Relaxed structures from a DFT study of the 180° domain wall on (010) in polar orthorhombic (Pca21) Zr0.875Ti0.125O2

They can include metastable forms and reference structures, such as a clean host or a free molecule. Learned potentials proposed many of the starting structures, and made any amorphous part.

The alloy with the wall at one place (144 O, 9 Ti and 63 Zr atoms), relaxed in r2SCAN+rVV10:
216
Lattice="5.0514 5.2557 0 -5.0514 5.2557 0 0.4149 -0.2103 45.4043" pbc="T T T"
O -3.761 6.389 0.134
O -1.179 1.447 0.189
O 1.35 6.431 0.197
O -1.196 6.696 0.191
Zr 0.124 2.766 1.21
Zr -2.445 5.106 1.177
Zr 2.689 5.108 1.192
Zr 0.098 8.027 1.212
O -1.734 8.556 2.133
O -1.663 3.349 2.211
O 0.864 4.523 2.209
O -4.257 4.57 2.351
O -1.633 5.962 2.84
O 0.832 1.858 2.919
O 3.482 5.929 2.892
O 0.903 7.162 2.869
Ti 0.164 0.17 3.86
Zr -2.35 2.464 3.885
Zr 0.136 5.404 3.882
Zr -2.379 7.676 3.868
O -1.04 9.339 4.785
O -3.596 3.833 4.883
O 1.42 3.797 4.87
O -1.143 4.099 4.942
O -1.076 1.407 5.22
O -3.615 6.332 5.223
O 1.428 6.445 5.235
O -1.117 6.686 5.223
Zr 0.137 2.779 6.226
Ti -2.42 5.049 6.204
Zr 2.727 5.079 6.171
Zr 0.188 8.041 6.174
O -1.689 3.344 7.211
O 0.916 4.522 7.234
O -4.1 4.553 7.208
O -1.618 8.59 7.195
O -1.742 5.893 7.766
O 0.816 1.923 7.931
O 3.395 5.945 7.894
O 0.824 7.156 7.911
Zr 0.148 0.112 8.886
Zr 0.113 5.365 8.868
Zr -2.395 7.706 8.851
Zr 2.652 7.694 8.882
O 1.389 3.786 9.903
O 3.917 4.014 9.893
O 1.389 9.038 9.91
O -1.146 4.013 9.96
O -1.157 6.648 10.202
O -1.15 1.39 10.29
O -3.662 6.419 10.267
O 1.368 6.401 10.262
Zr 0.148 2.728 11.272
Zr -2.408 5.069 11.285
Zr 2.666 5.062 11.26
Zr 0.139 7.979 11.265
O -4.23 4.527 12.231
O 0.863 4.486 12.282
O -1.648 8.555 12.281
O -1.709 3.254 12.415
O 0.911 1.865 12.942
O -1.586 5.94 12.92
O 3.351 5.937 12.983
O 0.967 7.158 12.973
Zr 0.15 0.111 13.946
Ti 2.661 7.625 13.893
Zr 0.19 5.356 13.981
Zr -2.354 7.673 13.97
O 1.513 8.964 14.885
O 1.451 3.761 15.026
O -1.046 4.024 14.984
O 3.987 4.004 14.972
O -1.139 1.425 15.246
O -3.636 6.367 15.313
O 1.434 6.383 15.34
O -1.096 6.636 15.316
Zr 0.152 2.693 16.328
Zr -2.31 5.018 16.304
Zr 2.723 5.047 16.329
Zr 0.239 7.963 16.304
O -1.646 3.23 17.295
O -4.106 4.45 17.306
O -1.589 8.529 17.328
O 0.889 4.498 17.471
O 0.986 1.82 17.981
O -1.49 5.846 18.017
O 3.528 5.895 17.969
O 0.903 7.066 18.023
Ti 0.191 5.383 18.942
Zr 0.247 0.067 19.014
Zr -2.27 7.644 19.011
Zr 2.752 7.626 19.003
O -0.938 4.021 19.934
O 1.555 3.696 20.048
O 1.531 8.983 20.007
O 4.049 3.972 20.066
O 1.456 6.301 20.289
O -1.039 1.355 20.361
O -3.549 6.345 20.361
O -1.024 6.603 20.378
Zr -2.218 5.015 21.342
Zr 0.293 2.695 21.357
Zr 2.746 5.02 21.37
Zr 0.266 7.931 21.379
O -1.512 3.263 22.348
O -4.051 4.448 22.351
O 0.959 4.472 22.36
O -1.568 8.461 22.519
O 3.587 5.876 23.025
O 1.076 7.06 23.011
O 1.105 1.862 23.072
O -1.548 5.899 23.069
Ti -2.261 7.567 23.997
Zr 2.863 7.62 24.047
Zr 0.333 0.04 24.06
Zr 0.289 5.332 24.054
O -3.452 3.714 25.038
O 1.643 3.666 25.05
O -0.916 3.957 25.051
O 4.141 3.974 25.088
O -1.002 6.643 25.337
O -0.943 1.322 25.41
O -3.467 6.334 25.406
O 1.557 6.332 25.425
Zr 0.367 2.647 26.415
Zr -2.181 4.994 26.418
Zr 2.873 4.973 26.402
Zr 0.315 7.922 26.395
O -1.487 3.177 27.363
O -3.952 4.395 27.432
O -1.458 8.48 27.44
O 1.024 4.444 27.528
O 1.139 1.759 28.072
O -1.333 5.81 28.095
O 3.642 5.825 28.079
O 1.027 7.012 28.113
Ti 0.355 5.331 29.031
Zr 0.369 0.016 29.113
Zr -2.127 7.586 29.126
Zr 2.882 7.585 29.06
O -0.806 3.982 30.013
O -3.386 3.673 30.108
O 1.681 3.669 30.107
O -0.869 9.173 30.18
O -0.911 1.318 30.442
O 1.59 6.256 30.381
O -3.416 6.303 30.452
O -0.885 6.553 30.479
Zr 0.412 2.665 31.42
Zr -2.086 4.961 31.441
Zr 2.879 4.986 31.459
Zr 0.415 7.884 31.483
O -1.371 3.21 32.43
O 1.101 4.42 32.438
O -3.913 4.393 32.461
O -1.396 8.433 32.65
O 1.245 1.794 33.127
O 3.717 5.834 33.109
O 1.221 7 33.118
O -1.396 5.836 33.15
Ti -2.161 7.47 34.027
Zr 0.428 0.01 34.162
Zr -2.048 2.328 34.151
Zr 0.498 5.286 34.167
O 1.83 3.634 35.056
O -3.344 3.661 35.136
O -0.772 3.947 35.135
O 4.273 4.105 35.357
O -0.833 6.642 35.391
O -0.773 1.374 35.459
O -3.318 6.295 35.484
O 1.777 6.255 35.563
Zr 0.55 2.647 36.441
Ti 2.984 4.931 36.517
Zr -2.049 4.958 36.473
Zr 0.402 7.916 36.492
O 1.274 4.426 37.44
O -1.256 3.219 37.519
O -1.386 8.485 37.517
O -3.777 4.365 37.556
O 3.663 5.793 38.037
O -1.303 5.846 38.132
O 1.182 1.755 38.175
O 1.129 7.062 38.215
Zr 0.474 5.239 39.144
Zr 2.953 7.603 39.126
Zr 0.442 -0.005 39.158
Zr -2.067 7.57 39.176
O 1.702 3.659 40.172
O -0.823 3.908 40.186
O 4.234 3.9 40.182
O 1.699 8.921 40.264
O -0.843 1.273 40.471
O 1.699 6.271 40.542
O -0.821 6.505 40.549
O -3.366 6.273 40.567
Zr 0.443 2.599 41.539
Zr 2.983 4.931 41.538
Zr -2.062 4.934 41.558
Zr 0.448 7.839 41.576
O -1.358 3.148 42.545
O -1.382 8.379 42.515
O 1.204 4.342 42.556
O -3.904 4.386 42.735
O -1.285 5.775 43.223
O 3.819 5.76 43.23
O 1.242 6.974 43.229
O 1.153 1.713 43.256
Ti 0.428 0.042 44.173
Zr -2.043 7.517 44.221
Zr 0.512 5.207 44.251
Zr 3.028 7.543 44.27
O 1.794 3.61 45.246
O -0.741 3.853 45.241
O 4.376 3.921 45.17
O 1.814 8.821 45.371

The alloy with the wall at one place (144 O, 9 Ti and 63 Zr atoms), relaxed in r2SCAN+rVV10:
216
Lattice="5.0514 5.2557 0 -5.0514 5.2557 0 0.4149 -0.2103 45.4043" pbc="T T T"
O 1.247 6.287 0.043
O -1.315 1.591 0.095
O -1.327 6.835 0.088
O 1.372 8.909 0.222
Zr -2.58 5.226 1.246
Zr 2.657 5.188 1.197
Zr 0.061 2.635 1.251
Zr 0.096 7.78 1.293
O -1.35 8.827 2.255
O 1.417 1.597 2.407
O -1.256 3.617 2.536
O 1.282 4.198 2.515
O 4.021 6.133 2.527
O -1.156 6.21 2.52
O 1.43 6.846 2.528
O -3.823 4.247 2.753
Zr -2.407 7.849 3.697
Ti 0.074 0.05 3.788
Zr 0.04 5.181 3.792
Zr -2.489 2.668 3.881
O 4.056 4.175 4.868
O -3.68 6.163 4.928
O -1.131 1.549 4.978
O 1.389 6.249 4.979
O -1.183 6.782 4.986
O 1.51 3.643 5.109
O -1.1 4.168 5.192
O 1.543 8.89 5.347
Zr 0.249 2.425 6.237
Ti -2.381 5.284 6.244
Zr 2.761 5.258 6.184
Zr 0.199 7.622 6.25
O -3.094 6.957 7.215
O -0.709 5.839 7.26
O 4.448 5.891 7.257
O 1.844 6.923 7.378
O 1.91 4.332 7.795
O -3.043 4.426 7.788
O -0.626 8.57 7.806
O -0.545 3.227 7.906
Zr -2.299 2.649 8.883
Zr 0.212 5.023 8.859
Zr -2.333 7.889 8.872
Zr 0.215 10.277 8.872
O -1.033 1.326 9.911
O -3.552 6.326 9.899
O -1.019 6.603 9.916
O 1.498 6.306 10.011
O 1.507 3.683 10.239
O 1.503 8.953 10.221
O -1.022 9.199 10.231
O -1.016 3.971 10.261
Zr 0.209 2.375 11.277
Zr -2.302 5.287 11.268
Zr 2.768 5.253 11.293
Zr 0.231 7.624 11.273
O -0.465 0.557 12.228
O -0.529 5.875 12.3
O -3.068 7.028 12.297
O 2.06 7.075 12.421
O -3.016 4.379 12.938
O 1.944 4.388 12.92
O -0.568 8.483 12.919
O -0.621 3.19 12.957
Ti -2.299 2.691 13.898
Zr 0.229 10.221 13.927
Zr 0.181 4.977 13.968
Zr -2.316 7.896 13.964
O -1.141 1.368 14.873
O -3.605 6.291 14.982
O 1.414 6.289 14.976
O -1.075 6.582 15.05
O 1.522 8.867 15.207
O 1.475 3.66 15.291
O -1.054 3.954 15.313
O 4.027 3.973 15.3
Zr 0.135 2.354 16.286
Zr -2.34 5.255 16.343
Zr 2.677 5.284 16.274
Zr 0.222 7.646 16.34
O 4.384 5.907 17.343
O 1.939 7.013 17.319
O 1.866 1.71 17.387
O -0.62 5.875 17.558
O -0.601 3.248 17.93
O -3.238 4.356 17.879
O 1.841 4.391 17.918
O -0.653 8.499 17.964
Ti 0.276 4.903 18.88
Zr -2.349 2.643 18.959
Zr 2.709 2.585 19.001
Zr 0.15 10.306 18.985
O 1.229 6.195 20.003
O -1.095 4.194 20.114
O -1.24 1.445 20.196
O 1.374 3.581 20.195
O -3.751 6.272 20.174
O 1.377 8.833 20.22
O 3.872 4.146 20.278
O -1.317 6.784 20.425
Zr 0.05 2.6 21.437
Zr -2.423 5.155 21.398
Zr 2.464 5.202 21.394
Zr -0.006 7.923 21.488
O 0.886 4.397 22.445
O -1.569 3.411 22.461
O -4.095 4.405 22.485
O 3.443 3.373 22.71
O 1.177 6.915 22.817
O 3.681 6.075 22.851
O 1.163 1.787 22.975
O -1.481 6.059 22.997
Zr 0.151 5.324 24.048
Ti -2.369 7.634 24.041
Zr 2.723 7.684 24.038
Zr 0.181 0.061 24.071
O 1.507 3.659 25.079
O -1.057 4.028 25.096
O 1.453 8.961 25.076
O 4.008 4.068 25.178
O -1.155 6.704 25.347
O -1.109 1.393 25.378
O -3.63 6.34 25.411
O 1.399 6.347 25.383
Zr 0.213 2.668 26.433
Zr -2.332 5.038 26.448
Zr 2.705 5.031 26.439
Zr 0.165 7.952 26.426
O -1.615 3.22 27.385
O 3.461 3.275 27.476
O -4.074 4.415 27.47
O 0.887 4.468 27.541
O 1.023 1.782 28.069
O -1.45 5.86 28.096
O 3.533 5.883 28.07
O 0.927 7.025 28.1
Zr 0.236 0.055 29.127
Ti 0.226 5.356 29.052
Zr -2.265 7.626 29.137
Zr 2.745 7.632 29.072
O -0.95 4.026 30.014
O 1.532 3.721 30.097
O 1.523 8.97 30.113
O 4.038 3.961 30.182
O -1.048 1.361 30.443
O 1.454 6.3 30.381
O -3.553 6.352 30.459
O -1.016 6.591 30.478
Zr 0.27 2.712 31.422
Zr -2.227 5.008 31.445
Zr 2.74 5.031 31.461
Zr 0.27 7.932 31.483
O -1.518 3.256 32.422
O 0.951 4.474 32.425
O -4.062 4.446 32.452
O 3.505 3.227 32.634
O 1.1 1.85 33.12
O -1.542 5.89 33.142
O 3.573 5.887 33.101
O 1.078 7.053 33.111
Ti -2.301 7.533 34.028
Zr 2.86 7.633 34.146
Zr 0.289 0.067 34.15
Zr 0.354 5.34 34.154
O 1.682 3.695 35.029
O -0.918 3.997 35.111
O 1.565 8.978 35.114
O 4.122 4.148 35.315
O -0.976 6.694 35.372
O -0.917 1.418 35.451
O 1.632 6.317 35.542
O -3.458 6.36 35.465
Zr 0.405 2.709 36.417
Zr -2.192 5.018 36.448
Ti 2.845 4.99 36.493
Zr 0.257 7.976 36.465
O 1.128 4.49 37.408
O -1.397 3.285 37.493
O 3.517 3.295 37.478
O -3.921 4.424 37.526
O 3.513 5.857 38.003
O 1.037 1.819 38.138
O -1.451 5.914 38.095
O 0.98 7.125 38.181
Zr 0.293 0.063 39.12
Zr 0.32 5.303 39.111
Zr -2.215 7.641 39.142
Zr 2.797 7.676 39.094
O 1.548 3.723 40.136
O 4.086 3.973 40.129
O -0.978 3.985 40.158
O 1.55 8.98 40.24
O -0.99 1.358 40.418
O 1.536 1.078 40.516
O 1.548 6.331 40.5
O -0.97 6.584 40.498
Zr 0.3 2.663 41.506
Zr -2.212 5.014 41.52
Zr 2.847 5.008 41.484
Zr 0.305 7.895 41.551
O 3.575 3.238 42.478
O 1.135 4.386 42.55
O -1.424 3.292 42.573
O -3.973 4.42 42.739
O -1.378 5.892 43.126
O 3.705 5.915 43.106
O 1.063 1.8 43.17
O 1.119 7.049 43.186
Ti 0.23 0.115 44.08
Zr 0.307 5.21 44.182
Zr -2.178 7.603 44.156
Zr 2.857 7.637 44.229
O 4.26 4.071 45.08
O -0.856 3.967 45.323
O 1.71 3.513 45.387
O -3.47 6.031 45.357

The alloy with the wall at one place (144 O, 9 Ti and 63 Zr atoms), relaxed in r2SCAN+rVV10:
216
Lattice="5.0514 5.2557 0 -5.0514 5.2557 0 0.4149 -0.2103 45.4043" pbc="T T T"
O -1.343 1.597 0.099
O 1.218 6.291 0.053
O -1.356 6.838 0.095
O 1.342 8.914 0.23
Zr 2.634 5.192 1.201
Zr 0.034 2.641 1.258
Zr -2.604 5.231 1.255
Zr 0.068 7.784 1.3
O -1.377 8.834 2.252
O 1.384 1.604 2.43
O -1.279 3.632 2.536
O 1.261 4.206 2.516
O 3.99 6.148 2.532
O -1.183 6.219 2.53
O 1.396 6.855 2.545
O -3.845 4.257 2.76
Zr -2.415 7.858 3.705
Ti 0.074 0.087 3.788
Zr 0.04 5.207 3.796
Zr -2.496 2.677 3.884
O 4.066 4.203 4.865
O -3.668 6.181 4.938
O -1.118 1.575 4.979
O 1.399 6.263 4.988
O -1.171 6.809 4.99
O 1.52 3.662 5.115
O -1.09 4.193 5.2
O 1.556 8.904 5.355
Zr 0.262 2.446 6.245
Ti -2.365 5.305 6.248
Zr 2.778 5.278 6.189
Zr 0.215 7.64 6.258
O -3.078 6.98 7.224
O -0.587 0.66 7.262
O -0.693 5.862 7.267
O 1.863 6.945 7.386
O -3.023 4.447 7.793
O 1.93 4.354 7.799
O -0.606 8.597 7.81
O -0.524 3.253 7.913
Zr -2.275 2.673 8.89
Zr -4.81 5.048 8.877
Zr 0.237 5.049 8.865
Zr -2.309 7.913 8.877
O -1.003 1.352 9.915
O -3.523 6.351 9.903
O -0.989 6.628 9.918
O 1.529 6.334 10.013
O -3.519 3.725 10.229
O 1.537 3.713 10.244
O -0.993 9.224 10.236
O -0.987 3.993 10.269
Zr 0.245 2.401 11.281
Zr -2.267 5.315 11.277
Zr 2.804 5.284 11.293
Zr 0.263 7.648 11.276
O -0.417 0.579 12.225
O -0.472 5.89 12.291
O -3.013 7.068 12.289
O 2.114 7.112 12.417
O 1.993 4.422 12.93
O -0.519 8.507 12.928
O -0.568 3.213 12.972
O -2.965 4.411 12.955
Ti -2.258 2.714 13.907
Zr 0.26 10.251 13.935
Zr 2.768 2.682 13.969
Zr 0.223 5.003 13.975
O -1.087 1.384 14.865
O -3.56 6.346 14.957
O 1.479 6.335 14.961
O -1.024 6.59 15.011
O 1.56 8.928 15.225
O 1.515 3.719 15.311
O -1.016 3.96 15.326
O -0.992 9.236 15.303
Zr 0.193 2.38 16.284
Zr -2.29 5.302 16.312
Zr 2.739 5.325 16.295
Zr 0.282 7.65 16.309
O -0.507 0.633 17.286
O -3.029 7.065 17.311
O 2.088 7.116 17.267
O -0.443 5.84 17.44
O -3.073 4.437 17.941
O -0.449 3.275 17.992
O 1.944 4.49 17.994
O -0.535 8.52 17.955
Ti 0.256 4.964 18.923
Zr -2.277 2.701 18.971
Zr 2.734 2.685 18.984
Zr 0.22 10.269 18.983
O 1.407 6.297 19.901
O -1.058 1.35 19.984
O -1.084 6.627 20.004
O -3.574 6.336 20.055
O -0.983 4.041 20.242
O 1.497 3.708 20.342
O 4.026 3.988 20.326
O 1.515 8.954 20.318
Zr 2.689 5.301 21.308
Zr 0.179 7.628 21.305
Zr 0.218 2.384 21.352
Zr -2.279 5.28 21.356
O 1.913 7.006 22.34
O -0.548 5.891 22.35
O 4.453 5.914 22.369
O 1.964 1.793 22.576
O -0.644 3.284 22.899
O -3.144 4.404 22.958
O 1.995 4.389 22.982
O -0.641 8.481 22.99
Ti 2.828 2.747 23.94
Zr -2.341 2.63 23.989
Zr 0.234 4.988 23.963
Zr 0.206 10.307 24.022
O -1.139 1.405 25.115
O 1.371 6.224 25.127
O -1.254 6.745 25.124
O 1.488 3.484 25.226
O -1.089 4.093 25.229
O 3.939 4.086 25.274
O 1.411 8.79 25.286
O -3.761 6.115 25.355
Zr 0.139 2.429 26.433
Zr 0.041 7.74 26.434
Zr -2.412 5.091 26.513
Zr 2.585 5.136 26.462
O -1.317 3.398 27.552
O 1.402 6.712 27.647
O -3.767 4.098 27.744
O 1.171 4.175 27.703
O 3.928 6.101 27.716
O -1.276 8.719 27.715
O 1.41 1.471 27.814
O -1.068 6.063 27.858
Zr 2.632 7.727 28.923
Ti 0.213 5.149 28.969
Zr 5.197 5.176 29.032
Zr 2.706 2.418 29.087
O -1.008 4.15 30.054
O 1.468 3.587 30.192
O 1.258 6.185 30.185
O 1.463 8.824 30.229
O -1.24 1.445 30.307
O 3.964 4.08 30.286
O 1.306 0.982 30.369
O -1.249 6.716 30.505
Zr 0.129 2.624 31.436
Zr -2.349 5.051 31.46
Zr 2.585 5.105 31.459
Zr 0.118 7.922 31.525
O -1.546 3.318 32.455
O 0.906 4.413 32.451
O 0.977 9.647 32.524
O 3.494 3.309 32.742
O 3.632 5.972 32.987
O 1.136 6.951 32.987
O 1.131 1.79 33.051
O -1.512 5.939 33.101
Ti -2.349 7.54 34.032
Zr 0.218 0.06 34.146
Zr 0.289 5.319 34.138
Zr 2.795 7.655 34.12
O 1.614 3.664 35.034
O -0.988 4.021 35.127
O 1.492 8.948 35.129
O -0.973 1.458 35.401
O 4.062 4.187 35.362
O -1.033 6.714 35.364
O -3.524 6.338 35.458
O 1.575 6.296 35.512
Zr 0.339 2.699 36.42
Zr -2.259 5.019 36.46
Ti 2.767 4.994 36.509
Zr 0.189 7.971 36.48
O 1.075 4.481 37.418
O -1.445 3.286 37.505
O 3.464 3.294 37.499
O -3.966 4.41 37.549
O 3.471 5.866 37.994
O 0.993 1.808 38.135
O -1.493 5.917 38.094
O 0.94 7.112 38.179
Zr 0.24 0.061 39.127
Zr 0.268 5.3 39.119
Zr 2.743 7.679 39.1
Zr 2.782 2.382 39.15
O 1.496 3.719 40.145
O 4.035 3.975 40.139
O -1.03 3.988 40.168
O 1.5 8.976 40.253
O -1.042 1.362 40.42
O 1.484 1.073 40.522
O 1.497 6.327 40.505
O -1.02 6.585 40.503
Zr 0.252 2.66 41.514
Zr -2.26 5.015 41.532
Zr 2.8 5.01 41.493
Zr 0.258 7.891 41.56
O 3.534 3.241 42.488
O -1.465 3.294 42.581
O 1.093 4.383 42.557
O -4.011 4.418 42.751
O -1.41 5.895 43.13
O 3.674 5.919 43.108
O 1.032 1.798 43.175
O 1.086 7.048 43.191
Ti 0.198 0.121 44.087
Zr 2.839 2.347 44.165
Zr 0.276 5.214 44.191
Zr 2.822 7.641 44.237
O 4.228 4.075 45.083
O -0.889 3.972 45.328
O 1.677 3.519 45.39
O -3.5 6.037 45.37
